Relaxed surfaces of WO3 (P21/c)

Miller indices refer to the conventional cell with roughly a = 5.3 Å, b = 5.2 Å, c = 7.7 Å, beta = 91.5°. A slab's termination, or an adsorbate's site, needn't be the most stable one. Unless it was free, the lattice is the bulk crystal's, which may come from another functional.

A (102) slab (48 O and 16 W atoms), relaxed in r2SCAN+U:
64
Lattice="5.1904 0 0 0 13.2464 0 0 0 26.4571" pbc="T T F"
O 1.583 6.312 6.809
O 1.013 12.935 6.809
O 4.293 3.863 7.918
O 3.492 10.486 7.918
O 2.93 1.432 8.093
O 4.855 8.055 8.093
W 1.464 0.356 8.302
W 1.131 6.979 8.302
O 0.164 1.442 8.912
O 2.432 8.065 8.912
W 3.901 2.779 9.152
W 3.885 9.402 9.152
O 0.878 5.682 9.498
O 1.717 12.305 9.498
O 2.352 3.494 9.823
O 0.243 10.117 9.823
O 4.977 3.488 10.536
O 2.808 10.111 10.536
O 3.466 1.227 10.874
O 4.32 7.85 10.874
W 1.275 4.457 11.169
W 1.32 11.08 11.169
O 2.817 5.616 11.36
O 4.968 12.239 11.36
O 0.211 5.634 12.089
O 2.384 12.257 12.089
W 3.916 0.249 12.241
W 3.869 6.872 12.241
O 1.69 3.379 12.492
O 0.905 10.002 12.492
O 0.16 1.197 12.89
O 2.435 7.82 12.89
O 2.755 1.134 13.568
O 5.03 7.757 13.568
O 3.5 5.575 13.965
O 4.285 12.198 13.965
W 1.321 2.082 14.216
W 1.274 8.705 14.216
O 4.979 3.32 14.368
O 2.806 9.943 14.368
O 2.373 3.338 15.097
O 0.222 9.961 15.097
W 3.916 4.497 15.288
W 3.87 11.12 15.288
O 0.871 1.104 15.583
O 1.725 7.727 15.583
O 0.213 5.466 15.921
O 2.382 12.089 15.921
O 2.838 5.46 16.634
O 4.947 12.083 16.634
O 4.313 3.272 16.959
O 3.473 9.895 16.959
W 1.29 6.175 17.305
W 1.305 12.798 17.305
O 2.759 0.889 17.545
O 5.027 7.512 17.545
W 4.06 1.975 18.155
W 3.726 8.598 18.155
O 0.335 0.899 18.364
O 2.26 7.522 18.364
O 0.897 5.091 18.539
O 1.698 11.714 18.539
O 3.608 2.642 19.648
O 4.178 9.265 19.648

A (110) slab (36 O and 12 W atoms), relaxed in r2SCAN+U:
48
Lattice="7.4068 0 0 -0.1376 7.7258 0 0 0 25.8635" pbc="T T F"
O 7.252 1.753 6.978
O 3.837 2.061 6.979
W -0.03 1.693 8.658
W 3.712 2.121 8.658
O 5.477 5.766 8.733
O -0.056 3.861 8.815
O 3.609 7.678 8.816
O 1.841 1.903 8.865
O 3.653 3.949 8.932
O 1.773 5.774 8.875
O -0.116 7.591 8.932
O 5.545 1.911 9.125
W -0.093 5.6 9.241
W 3.644 5.94 9.241
O 3.566 1.749 10.953
O 0.116 2.062 10.953
O 7.228 5.601 10.962
O 3.729 5.939 10.962
W 3.675 1.692 12.681
W 0.004 2.108 12.681
O 3.766 3.802 12.835
O 1.781 5.654 12.776
O 0.012 7.724 12.835
O 5.555 1.791 12.856
O 7.273 3.859 13.029
O 5.484 5.87 13.008
O 3.483 7.663 13.029
O 1.851 2.007 13.088
W 3.628 5.553 13.182
W -0.043 5.969 13.182
O 7.31 1.722 14.901
O 3.81 2.06 14.901
O 3.516 5.599 14.91
O 0.066 5.912 14.911
W -0.012 1.722 16.623
W 3.726 2.061 16.623
O 5.494 5.75 16.738
O 3.748 0.07 16.931
O -0.021 3.712 16.931
O 1.859 1.887 16.988
O 3.688 3.8 17.048
O 1.791 5.758 16.998
O -0.115 7.709 17.048
O 5.562 1.895 17.131
W -0.079 5.54 17.205
W 3.662 5.968 17.206
O 7.202 5.6 18.885
O 3.787 5.908 18.885
